Relaxed surfaces of Na2BaGeO4 (P213)

Miller indices refer to the conventional cell with roughly a = 8.1 Å. A slab's termination, or an adsorbate's site, needn't be the most stable one. Unless it was free, the lattice is the bulk crystal's, which may come from another functional.

A (110) slab (8 Ba, 8 Ge, 16 Na and 32 O atoms), relaxed in r2SCAN with the first 26 atoms held:
64
Lattice="7.9661 0 0 0 11.2658 0 0 0 26.5164" pbc="T T F"
Ge 6.186 2.816 11.551
Na 7.896 0 11.751
Ba 3.92 0.089 11.85
Na 2.004 2.798 11.85
Na 0.07 5.534 11.85
O 6.763 7.335 11.85
Ge 5.763 8.748 11.85
O 7.846 2.361 11.927
Ba 4.046 5.633 11.939
Na 1.979 8.449 11.868
O 4.104 8.372 12.306
O 5.187 2.816 12.964
O 6.351 9.962 12.984
O 2.368 4.12 13.533
O 1.204 0 13.552
O 0.12 5.71 14.211
O 3.863 0.456 14.589
Na 5.962 5.633 14.648
Ba 0.063 8.449 14.578
Na 5.988 0.018 14.666
Ba 7.903 2.728 14.666
Ge 1.78 5.334 14.666
O 2.78 6.747 14.666
Na 4.053 8.548 14.666
Na 3.913 2.816 14.765
Ge 2.203 0 14.965
O 2.384 9.74 8.149
O 0.628 5.622 8.404
O 0.122 0.228 8.629
O 3.787 6.028 8.803
Na 6.028 5.648 8.933
Na 5.941 11.217 8.977
Ba 0.339 2.754 9.103
Ge 1.742 11.004 9.145
Ba 0.182 8.353 9.177
Na 3.761 8.354 9.248
Na 4.021 2.891 9.347
Ge 2.144 5.642 9.312
O 2.579 1.223 9.614
O 2.314 4.091 10.149
O 5.708 9.382 10.185
O 5.61 1.627 10.37
O 1.818 6.798 10.615
O 6.179 4.357 10.689
O 1.526 10.129 10.688
O 5.509 3.953 15.828
O 2.196 9.725 15.828
O 5.802 7.284 15.901
O 1.626 1.19 16.147
O 1.725 4.7 16.331
O 6.297 9.992 16.368
O 6.562 1.593 16.902
Ge 6.127 8.44 17.204
Na 0.038 11.191 17.169
Ba 4.165 5.729 17.339
Na 7.745 5.728 17.268
Ba 4.322 0.062 17.413
Ge 5.725 3.078 17.372
Na 1.958 2.865 17.539
Na 2.045 8.435 17.584
O 7.77 8.054 17.713
O 4.105 2.589 17.887
O 4.611 8.46 18.113
O 6.367 4.343 18.368

A (100) slab (8 Ba, 8 Ge, 16 Na and 32 O atoms), relaxed in r2SCAN with the first 26 atoms held:
64
Lattice="7.9661 0 0 0 7.9661 0 0 0 31.8579" pbc="T T F"
O 1.204 1.204 13.149
O 3.863 2.259 13.561
Ge 5.763 6.186 13.726
O 6.351 7.846 13.669
Na 5.988 2.004 13.925
Na 1.979 5.988 13.95
Ge 2.203 2.203 14.149
O 1.615 3.863 14.205
O 4.104 6.243 14.314
O 6.763 5.187 14.725
O 2.259 1.615 15.808
Na 4.053 0.07 15.859
Ba 0.063 7.903 15.866
O 6.243 2.368 16.049
Na 0.07 3.913 15.999
Ba 4.046 4.046 15.992
O 2.78 6.763 17.133
O 0.12 5.707 17.544
O 5.598 0.12 17.653
Ge 6.186 1.78 17.709
Na 2.004 1.979 17.933
Na 5.962 5.962 17.908
Ge 1.78 5.763 18.132
O 2.368 4.104 18.188
O 7.846 1.724 18.297
O 5.187 2.78 18.708
Ba 0.682 0.163 8.337
O 5.991 2.477 8.254
Na 7.788 3.863 8.335
O 0.792 5.697 8.947
Na 3.976 2.905 9.081
O 2.75 7.591 9.656
O 6.564 0.017 9.799
Ge 6.47 1.781 9.795
O 3.457 4.804 9.906
Na 5.393 6.077 9.873
O 0.215 2.288 9.951
Ge 2.162 5.945 10.047
O 5.463 2.327 11.123
O 1.572 6.015 11.717
Ba 3.917 0.24 11.945
Na 7.871 7.795 11.875
Na 4.123 4.035 11.99
Ba 7.964 3.95 12.063
O 5.809 5.593 12.059
Ba 3.981 0.033 19.795
O 1.826 6.356 19.799
Ba 7.9 3.743 19.913
Na 0.14 7.914 19.868
Na 3.888 4.154 19.983
O 5.555 5.934 20.141
O 1.48 1.656 20.734
Ge 6.145 6.004 21.811
O 4.198 1.695 21.907
Na 1.41 5.872 21.985
O 7.44 7.146 21.952
Ge 2.487 2.202 22.063
O 2.581 3.966 22.059
O 6.733 4.358 22.202
Na 7.959 1.078 22.777
O 4.775 6.252 22.911
Na 3.805 0.12 23.522
Ba 4.665 3.82 23.521
O 2.008 1.506 23.604
